Relaxed surfaces of SrLi2Br4 (Imma)

Miller indices refer to the conventional cell with roughly a = 8.1 Å, b = 8.6 Å, c = 11.7 Å. A slab's termination, or an adsorbate's site, needn't be the most stable one. Unless it was free, the lattice is the bulk crystal's, which may come from another functional.

A (101) slab (32 Br, 16 Li and 8 Sr atoms), relaxed in r2SCAN with the first 22 atoms held:
56
Lattice="8.3235 0 0 -0.5738 14.7331 0 0 0 28.7693" pbc="T T F"
Br 2.097 3.78 12.723
Br 5.972 11.146 12.723
Br 4.193 0.019 12.828
Br 6.016 3.825 12.76
Br 3.961 7.227 12.76
Br -0.255 7.386 12.828
Br 1.567 11.192 12.76
Br -0.487 14.593 12.76
Li 6.355 1.324 13.458
Li 1.906 8.691 13.458
Li 6.043 6.162 14.385
Li 1.594 13.529 14.385
Li 1.855 3.634 15.311
Li 5.73 11 15.311
Br 4.017 4.939 15.941
Br -0.432 12.306 15.941
Br 2.195 1.133 16.009
Br 6.113 1.178 16.046
Br 8.124 5.098 16.009
Br 1.664 8.545 16.046
Br 6.069 8.5 16.009
Br 3.675 12.465 16.009
Li 2.285 3.884 8.31
Li 6.282 1.245 9.143
Br 0.165 2.634 9.073
Br 3.887 9.853 9.184
Br 4.171 2.632 9.268
Br 2.056 6.121 9.28
Li 1.764 8.675 9.252
Br -0.236 10.022 9.364
Br 1.55 13.517 9.375
Br 5.99 13.617 9.422
Br 5.92 6.06 9.474
Li -0.317 12.293 10.827
Sr 5.988 8.671 10.979
Sr 3.769 12.298 10.965
Sr 2.101 1.211 11.057
Sr -0.135 4.99 11.065
Li 4.192 5.106 11.251
Li 3.445 14.586 17.519
Sr 6.109 3.747 17.713
Sr -0.552 14.701 17.704
Sr 3.867 7.393 17.804
Sr 1.648 11.02 17.79
Li 7.953 7.399 17.942
Br 1.647 6.074 19.347
Br 1.716 13.631 19.296
Br 6.086 6.174 19.394
Br 7.873 9.669 19.405
Br 4.039 2.326 19.501
Li 5.873 11.016 19.518
Br 5.58 13.57 19.489
Li 1.928 3.713 19.626
Br 3.749 9.838 19.586
Br 8.046 2.325 19.697
Li 5.925 1.074 20.459

A (101) slab (16 Br, 8 Li and 4 Sr atoms), relaxed in r2SCAN with the first 11 atoms held:
28
Lattice="8.3235 0 0 -3.8748 7.3665 0 0 0 27.843" pbc="T T F"
Br 4.002 0.096 12.723
Br 0.083 0.142 12.76
Br 2.138 3.543 12.76
Br 6.355 3.702 12.828
Li 4.193 5.008 13.458
Li 0.057 2.479 14.385
Li 0.369 7.317 15.311
Br 2.082 1.256 15.941
Br 6.299 1.415 16.009
Br 0.03 4.816 16.009
Br 4.435 4.862 16.046
Li 3.835 0.198 8.346
Br 4.179 2.484 9.135
Br -1.903 6.195 9.135
Br 2.078 6.285 9.091
Li 4.264 4.965 9.206
Br 0.24 2.368 9.516
Sr 6.247 1.301 11.116
Sr 0.107 4.915 11.116
Li 1.901 1.365 11.5
Sr 2.22 3.705 17.851
Sr 4.428 7.36 17.851
Li -1.908 3.666 18.381
Br 4.419 2.438 19.4
Br -1.751 6.004 19.4
Br 0.051 2.482 19.463
Br 2.35 6.121 19.597
Li 4.124 0.023 19.657

A (100) slab (24 Br, 12 Li and 6 Sr atoms), relaxed in r2SCAN:
42
Lattice="8.6056 0 0 0 11.6908 0 0 0 27.7736" pbc="T T F"
Br 6.454 11.201 7.54
Br 2.151 11.357 7.562
Li 6.454 8.911 8.421
Sr 0.039 0.1 9.539
Sr 4.264 0.1 9.539
Br 0.104 3.058 9.921
Br 4.198 3.058 9.921
Br 4.478 8.701 9.918
Br 8.43 8.701 9.918
Li 2.151 7.832 10.239
Li 6.454 3.749 10.592
Li 2.151 2.835 11.715
Br 2.151 0.055 11.775
Br 2.151 5.842 11.762
Br 6.454 5.977 11.784
Br 6.454 11.685 11.753
Li 6.454 9.038 12.025
Li 6.454 1.503 13.887
Br 0.119 2.852 13.887
Br 4.184 2.852 13.887
Sr 0 5.858 13.887
Sr 4.303 5.858 13.887
Br 4.457 8.911 13.887
Br 8.451 8.911 13.887
Li 2.151 10.282 13.887
Li 6.454 9.038 15.749
Br 2.151 0.055 15.999
Br 2.151 5.842 16.011
Br 6.454 5.977 15.99
Br 6.454 11.685 16.02
Li 2.151 2.835 16.058
Li 6.454 3.749 17.182
Li 2.151 7.832 17.535
Br 0.104 3.058 17.853
Br 4.198 3.058 17.853
Br 4.478 8.701 17.856
Br 8.43 8.701 17.856
Sr 0.039 0.1 18.234
Sr 4.264 0.1 18.234
Li 6.454 8.911 19.352
Br 6.454 11.201 20.233
Br 2.151 11.357 20.212

A (110) slab (32 Br, 16 Li and 8 Sr atoms), relaxed in r2SCAN with the first 26 atoms held:
56
Lattice="8.3235 0 0 -0.2265 16.6454 0 0 0 27.2333" pbc="T T F"
Br 4.249 0.028 12.024
Br 4.135 8.351 12.024
Li 2.168 1.967 12.137
Br 4.193 3.946 12.082
Sr 2.111 6.128 12.137
Li 2.054 10.29 12.137
Br 4.08 12.269 12.082
Sr 1.998 14.451 12.137
Br 0.029 8.311 12.193
Br -0.084 16.633 12.193
Br 0.087 3.906 12.251
Br -0.027 12.229 12.251
Li 6.191 8.039 13.617
Li 6.077 16.362 13.617
Br 2.141 1.88 14.983
Br 6.546 1.882 15.041
Br 2.028 10.202 14.983
Br 6.433 10.205 15.041
Li 0.174 3.934 15.096
Sr 4.335 3.934 15.096
Li 0.06 12.257 15.096
Sr 4.222 12.257 15.096
Br 2.125 5.986 15.151
Br 6.53 5.989 15.209
Br 2.012 14.309 15.151
Br 6.417 14.311 15.209
Br 5.971 10.285 8.948
Br 5.926 2.038 8.983
Br 2.131 6.24 9.099
Br 2.057 14.908 9.107
Sr 8.276 0.141 9.205
Li 3.817 4.144 9.212
Br 5.998 5.922 9.161
Sr 8.05 8.195 9.217
Br 6.018 14.616 9.186
Br 2.143 2.198 9.392
Br 1.914 10.207 9.402
Li 4.143 16.433 9.503
Li 3.978 8.879 9.556
Li 6.277 12.384 10.501
Li 6.584 3.931 10.578
Li 2.253 8.156 16.695
Li 2.275 2.092 17.601
Li 6.506 6.343 17.692
Li 6.639 13.899 17.74
Li 1.591 14.851 17.677
Br 0.289 12.299 17.809
Br 0.137 3.5 17.914
Sr 6.256 1.436 17.997
Br 4.493 7.927 18.045
Sr 6.604 10.042 18.029
Br 4.324 3.766 18.095
Br 4.649 12.369 18.149
Br 0.204 7.797 18.254
Br 3.374 16.603 18.252
Br 7.815 15.85 18.779

A (001) slab (16 Br, 8 Li and 4 Sr atoms), relaxed in r2SCAN with the first 8 atoms held:
28
Lattice="8.148 0 0 0 8.6056 0 0 0 27.2529" pbc="T T F"
Li 4.074 6.454 12.324
Br 4.074 0.165 13.545
Br 4.074 4.138 13.545
Li 2.037 2.151 13.626
Li 6.111 2.151 13.626
Br 0 0.165 13.707
Br 0 4.138 13.707
Li 0 6.454 14.929
Br 7.39 0.001 7.737
Br 7.39 4.302 7.737
Li 6.344 2.151 8.325
Li 6.328 6.454 8.265
Br 2.261 6.454 10.481
Sr 0.175 0.001 10.712
Sr 0.175 4.302 10.712
Br 2.198 2.151 10.79
Br 6.155 2.151 10.807
Br 6.139 6.454 10.771
Br 2.081 2.151 16.446
Sr 4.249 0.001 16.541
Br 6.272 2.151 16.463
Sr 4.249 4.302 16.541
Br 2.065 6.454 16.482
Br 6.335 6.454 16.772
Li 2.27 2.151 18.928
Li 2.254 6.454 18.988
Br 3.316 0.001 19.516
Br 3.316 4.302 19.516

A (110) slab (32 Br, 16 Li and 8 Sr atoms), relaxed in r2SCAN:
56
Lattice="8.3235 0 0 -0.2265 16.6454 0 0 0 27.4596" pbc="T T F"
Br 2.556 6.835 7.577
Br 6.674 5.906 7.702
Br 5.959 10.293 7.66
Sr -0.07 8.369 7.771
Li 3.877 8.956 8.188
Br 1.935 10.564 8.208
Li 6.799 4.472 9.618
Li 5.919 11.048 10.025
Sr 2.495 6.148 10.494
Br 7.991 16.611 10.519
Br 4.567 3.96 10.617
Br 0.156 8.151 10.805
Br 4.409 8.532 10.785
Li 1.783 10.376 10.823
Br 3.884 12.373 10.811
Sr 1.655 14.447 10.769
Br 3.687 16.638 10.828
Br 0.537 3.838 10.909
Br 8.08 12.075 11.03
Li 1.793 1.492 11.319
Li 5.967 16.416 12.075
Li 6.395 8.035 12.397
Sr 4.492 3.843 13.624
Br 2.346 6.019 13.585
Br 6.336 14.324 13.643
Br 6.746 1.852 13.683
Li 0.368 4.062 13.673
Br 1.878 10.255 13.659
Br 2.222 1.867 13.817
Br 6.679 5.937 13.8
Li -0.134 12.129 13.787
Sr 4.066 12.348 13.836
Br 1.812 14.339 13.777
Br 6.212 10.172 13.875
Li 2.163 8.156 15.062
Li 2.364 16.42 15.385
Li 6.764 14.699 16.14
Br 0.478 4.116 16.429
Br 4.673 3.818 16.648
Li 6.774 5.816 16.636
Br 8.02 12.353 16.55
Br 4.644 16.198 16.631
Sr 6.903 1.744 16.691
Br 4.148 7.659 16.674
Br 0.078 8.04 16.654
Br 3.991 12.232 16.842
Br 0.34 16.225 16.941
Sr 6.062 10.043 16.966
Li 2.639 5.143 17.434
Li 1.759 11.719 17.841
Br 6.623 5.627 19.252
Li 4.68 7.236 19.272
Sr 0.304 7.822 19.688
Br 2.598 5.898 19.799
Br 1.884 10.285 19.758
Br 6.002 9.356 19.883
